Relaxed crystal structures

MgNiCl4 (R-3m), relaxed in r2SCAN+U:
{"group": "R-3m", "cell": {"a": 3.559, "c": 36.375}, "sites": [["Ni", "3a", 0, 0, 0], ["Mg", "3b", 0, 0, 0.5], ["Cl", "6c", 0, 0, 0.3691], ["Cl", "6c", 0, 0, 0.1283]]}

MgNi2Cl6 (Fdd2), relaxed in r2SCAN+U:
{"group": "Fdd2", "cell": {"a": 7.067, "b": 10.189, "c": 21.092}, "sites": [["Ni", "8a", 0, 0, 0.0833], ["Ni", "8a", 0, 0, 0.9164], ["Mg", "8a", 0, 0, 0.2511], ["Cl", "16b", 0.2351, 0.9933, -0.0004], ["Cl", "16b", 0.2416, 0.0144, 0.1643], ["Cl", "16b", 0.2478, 0.9852, 0.8349]]}

LiNiCl3 (Fddd), relaxed in r2SCAN+U:
{"group": "Fddd", "origin": 1, "cell": {"a": 7.107, "b": 10.035, "c": 21.477}, "sites": [["Ni", "16g", 0, 0, 0.0828], ["Li", "16g", 0, 0, 0.4197], ["Cl", "16e", 0.2317, 0, 0], ["Cl", "32h", 0.2454, 0.0077, 0.1594]]}

CaNi2Cl6 (Fddd), relaxed in r2SCAN+U:
{"group": "Fddd", "origin": 1, "cell": {"a": 8.642, "b": 8.692, "c": 21.465}, "sites": [["Ni", "16g", 0, 0, 0.0843], ["Ca", "8b", 0, 0, 0.5], ["Cl", "16e", 0.1849, 0, 0], ["Cl", "32h", 0.2112, 0.9771, 0.1589]]}

Ni2BrCl3 (R-3m), relaxed in r2SCAN+U:
{"group": "R-3m", "cell": {"a": 7.184, "c": 17.158}, "sites": [["Ni", "3b", 0, 0, 0.5], ["Ni", "9e", 0.5, 0, 0], ["Br", "6c", 0, 0, 0.2473], ["Cl", "18h", 0.1797, 0.8203, 0.0797]]}

MgNi2Cl6 (C2/m), relaxed in r2SCAN+U:
{"group": "C2/m", "cell": {"a": 6.121, "b": 10.603, "c": 6.396, "beta": 108.56}, "sites": [["Ni", "4g", 0, 0.1667, 0], ["Mg", "2b", 0, 0.5, 0], ["Cl", "4i", 0.2311, 0, 0.2219], ["Cl", "8j", 0.2451, 0.3287, 0.2216]]}
